Relaxed surfaces of LiNi5O6 (C2/m)

Miller indices refer to the conventional cell with roughly a = 5.1 Å, b = 8.8 Å, c = 5.1 Å, beta = 109.5°. A slab's termination, or an adsorbate's site, needn't be the most stable one. Unless it was free, the lattice is the bulk crystal's, which may come from another functional.

A (131) slab (6 Li, 30 Ni and 36 O atoms), relaxed in RPBE:
72
Lattice="6.6871 0 0 2.6507 8.0188 0 0 0 24.6635" pbc="T T F"
Ni 5.653 0.325 7.126
O 3.564 1.092 7.055
Ni 1.664 1.66 7.118
O 6.479 2.251 7.122
Ni 4.233 3.022 7.139
O 2.235 3.504 7.119
Ni 7.007 4.356 7.136
O 7.564 6.421 7.108
Ni 5.648 7.068 7.127
O 3.734 7.846 7.132
O 5.059 4.94 7.237
Li 2.933 5.745 7.196
O 5.696 0.336 9.171
Li 3.659 1.032 9.168
Ni 6.351 2.343 9.18
O 4.412 3.168 9.197
Ni 2.314 3.684 9.182
O 7.069 4.34 9.171
Ni 4.997 5.01 9.188
O 2.915 5.706 9.229
Ni 7.649 6.357 9.174
O 5.596 6.848 9.205
Ni 3.644 7.699 9.171
O 1.635 1.693 9.297
O 4.94 5.074 11.202
Ni 5.664 0.345 11.285
O 3.696 0.958 11.339
Ni 1.654 1.686 11.291
O 6.259 2.204 11.304
Ni 4.328 3.016 11.281
O 2.378 3.634 11.256
Li 7.014 4.35 11.285
Ni 2.967 5.692 11.283
O 7.701 6.512 11.309
Ni 5.647 7.027 11.275
O 3.594 7.749 11.255
O 4.282 3.07 13.325
O 5.601 0.394 13.408
Ni 3.651 1.012 13.382
O 1.72 1.824 13.359
Ni 6.326 2.342 13.372
Ni 2.315 3.683 13.378
O 7.036 4.298 13.408
Ni 4.983 5.02 13.389
O 2.928 5.534 13.355
Ni 7.663 6.355 13.381
Li 3.616 7.698 13.379
O 5.69 6.972 13.461
O 6.344 2.335 15.366
O 7.715 6.341 15.434
Ni 5.665 0.344 15.482
O 3.567 0.86 15.466
Ni 1.628 1.685 15.484
Li 4.32 2.996 15.495
O 2.283 3.692 15.492
Ni 6.986 4.348 15.492
O 5.034 5.199 15.458
Ni 2.981 5.69 15.49
Ni 5.633 7.037 15.475
O 3.561 7.707 15.492
O 5.571 7.107 17.427
O 5.744 0.525 17.545
Ni 3.746 1.006 17.524
O 1.5 1.777 17.541
Ni 6.315 2.368 17.545
Ni 2.326 3.703 17.538
O 6.896 4.201 17.531
Ni 4.982 4.979 17.536
Li 7.696 6.301 17.468
Ni 3.623 7.691 17.528
O 4.416 2.936 17.608
O 3.066 5.626 17.556

A (131) slab with OH added as an adsorbate (1 H, 6 Li, 30 Ni and 37 O atoms, net moment 1 μB), relaxed in RPBE with the first 36 atoms held:
74
Lattice="6.6871 0 0 2.6507 8.0188 0 0 0 24.6635" pbc="T T F"
O 3.578 1.085 5.829
Ni 5.605 0.35 5.887
Ni 1.657 1.657 5.875
O 6.484 2.239 5.876
Ni 4.206 3.037 5.893
O 2.216 3.494 5.856
Ni 6.989 4.353 5.875
Li 2.913 5.722 5.943
O 7.558 6.425 5.865
Ni 5.653 7.059 5.876
O 5.043 4.94 5.966
O 3.732 7.842 5.982
O 5.81 0.295 7.932
Ni 6.351 2.355 7.933
O 4.417 3.149 7.945
Ni 2.295 3.686 7.947
O 7.039 4.363 7.902
Ni 4.977 5.011 7.935
Ni 7.665 6.354 7.93
O 5.506 6.887 7.943
Ni 3.66 7.701 7.929
Li 3.608 1.081 7.955
O 2.908 5.652 7.955
O 1.635 1.746 8.075
O 4.94 5.062 9.946
O 3.666 7.69 9.89
Ni 5.663 0.343 10.038
Ni 1.654 1.683 10.05
Ni 4.331 3.014 10.042
O 2.374 3.658 10.03
Li 7.002 4.36 10.008
Ni 2.962 5.692 10.035
O 7.666 6.438 10.031
Ni 5.658 7.027 10.033
O 3.625 0.994 10.065
O 6.305 2.272 10.064
O 5.615 0.365 12.149
Ni 3.651 1.015 12.122
O 1.667 1.737 12.096
Ni 6.324 2.346 12.109
O 4.355 3.035 12.102
Ni 2.316 3.683 12.122
Ni 4.965 5.019 12.132
O 2.97 5.631 12.144
Ni 7.668 6.359 12.132
Li 3.62 7.695 12.143
O 5.677 6.99 12.249
O 6.96 4.364 12.28
O 6.341 2.293 14.075
Ni 5.676 0.342 14.226
O 3.564 0.871 14.221
Ni 1.623 1.668 14.226
Li 4.374 2.934 14.202
O 2.151 3.726 14.211
Ni 6.968 4.351 14.228
O 5.137 5.161 14.219
Ni 2.962 5.687 14.227
O 7.726 6.39 14.222
Ni 5.654 7.035 14.229
O 3.589 7.697 14.4
O 6.885 4.222 16.161
O 3.071 5.549 16.232
O 5.559 7.115 16.154
O 5.785 0.544 16.269
Ni 3.764 0.974 16.288
O 1.5 1.836 16.266
Ni 6.327 2.382 16.271
O 4.398 2.919 16.318
Ni 2.395 3.651 16.261
Ni 4.976 4.991 16.289
Li 7.813 6.28 16.281
Ni 3.646 7.697 16.374
O 3.735 7.583 18.203
H 0.877 0.448 18.555

A (131) slab with O2H added as an adsorbate (1 H, 6 Li, 30 Ni and 38 O atoms, net moment 1 μB), relaxed in RPBE with the first 36 atoms held:
75
Lattice="6.6871 0 0 2.6507 8.0188 0 0 0 24.6635" pbc="T T F"
O 3.578 1.085 5.829
Ni 5.605 0.35 5.887
Ni 1.657 1.657 5.875
O 6.484 2.239 5.876
Ni 4.206 3.037 5.893
O 2.216 3.494 5.856
Ni 6.989 4.353 5.875
Li 2.913 5.722 5.943
O 7.558 6.425 5.865
Ni 5.653 7.059 5.876
O 5.043 4.94 5.966
O 3.732 7.842 5.982
O 5.81 0.295 7.932
Ni 6.351 2.355 7.933
O 4.417 3.149 7.945
Ni 2.295 3.686 7.947
O 7.039 4.363 7.902
Ni 4.977 5.011 7.935
Ni 7.665 6.354 7.93
O 5.506 6.887 7.943
Ni 3.66 7.701 7.929
Li 3.608 1.081 7.955
O 2.908 5.652 7.955
O 1.635 1.746 8.075
O 4.94 5.062 9.946
O 3.666 7.69 9.89
Ni 5.663 0.343 10.038
Ni 1.654 1.683 10.05
Ni 4.331 3.014 10.042
O 2.374 3.658 10.03
Li 7.002 4.36 10.008
Ni 2.962 5.692 10.035
O 7.666 6.438 10.031
Ni 5.658 7.027 10.033
O 3.625 0.994 10.065
O 6.305 2.272 10.064
Ni 3.651 1.016 12.123
O 1.667 1.739 12.096
Ni 6.323 2.345 12.109
O 4.355 3.034 12.102
Ni 2.317 3.684 12.122
Ni 4.965 5.018 12.131
O 2.971 5.629 12.143
Ni 7.669 6.359 12.13
O 5.615 0.366 12.15
O 5.678 6.991 12.245
Li 3.619 7.695 12.153
O 6.959 4.363 12.279
O 6.341 2.294 14.075
Ni 5.678 0.341 14.23
O 3.569 0.87 14.227
Ni 1.623 1.668 14.225
Li 4.369 2.927 14.207
O 2.153 3.728 14.21
Ni 6.965 4.347 14.225
O 5.132 5.161 14.215
Ni 2.962 5.692 14.231
O 7.726 6.386 14.216
Ni 5.654 7.033 14.223
O 3.588 7.701 14.388
O 5.575 7.1 16.145
O 6.884 4.211 16.159
O 3.068 5.57 16.249
Li 7.778 6.297 16.249
O 5.772 0.533 16.272
Ni 3.762 0.97 16.302
O 1.499 1.834 16.261
Ni 6.322 2.371 16.273
O 4.394 2.926 16.324
Ni 2.386 3.66 16.256
Ni 4.973 4.98 16.285
Ni 3.68 7.684 16.384
O 3.748 7.582 18.231
O 2.204 0.301 18.77
H 1.807 1.187 18.893

A (131) slab (6 Li, 30 Ni and 36 O atoms), relaxed in RPBE with the first 36 atoms held:
72
Lattice="6.6871 0 0 2.6507 8.0188 0 0 0 24.6635" pbc="T T F"
O 3.578 1.085 5.829
Ni 5.605 0.35 5.887
Ni 1.657 1.657 5.875
O 6.484 2.239 5.876
Ni 4.206 3.037 5.893
O 2.216 3.494 5.856
Ni 6.989 4.353 5.875
Li 2.913 5.722 5.943
O 7.558 6.425 5.865
Ni 5.653 7.059 5.876
O 5.043 4.94 5.966
O 3.732 7.842 5.982
O 5.81 0.295 7.932
Ni 6.351 2.355 7.933
O 4.417 3.149 7.945
Ni 2.295 3.686 7.947
O 7.039 4.363 7.902
Ni 4.977 5.011 7.935
Ni 7.665 6.354 7.93
O 5.506 6.887 7.943
Ni 3.66 7.701 7.929
Li 3.608 1.081 7.955
O 2.908 5.652 7.955
O 1.635 1.746 8.075
O 4.94 5.062 9.946
O 3.666 7.69 9.89
Ni 5.663 0.343 10.038
Ni 1.654 1.683 10.05
Ni 4.331 3.014 10.042
O 2.374 3.658 10.03
Li 7.002 4.36 10.008
Ni 2.962 5.692 10.035
O 7.666 6.438 10.031
Ni 5.658 7.027 10.033
O 3.625 0.994 10.065
O 6.305 2.272 10.064
O 5.604 0.371 12.138
Ni 3.647 1.015 12.122
O 1.669 1.747 12.094
Ni 6.325 2.344 12.113
O 4.358 3.035 12.104
Ni 2.317 3.683 12.126
Ni 4.967 5.018 12.134
O 2.968 5.619 12.137
Ni 7.669 6.356 12.129
O 5.686 6.982 12.233
Li 3.625 7.69 12.157
O 6.96 4.359 12.289
O 6.345 2.287 14.084
Ni 5.684 0.342 14.22
O 3.561 0.871 14.223
Ni 1.626 1.67 14.233
Li 4.372 2.94 14.21
O 2.156 3.733 14.235
Ni 6.969 4.345 14.236
O 5.132 5.158 14.225
Ni 2.965 5.695 14.233
O 7.725 6.389 14.215
Ni 5.656 7.033 14.231
O 3.588 7.684 14.266
O 6.895 4.204 16.173
Li 7.73 6.322 16.229
O 5.59 7.104 16.192
O 5.763 0.534 16.315
Ni 3.776 0.986 16.277
O 1.493 1.786 16.294
Ni 6.322 2.37 16.294
O 4.395 2.942 16.335
Ni 2.377 3.671 16.28
Ni 4.975 4.985 16.293
O 3.073 5.62 16.303
Ni 3.643 7.694 16.291
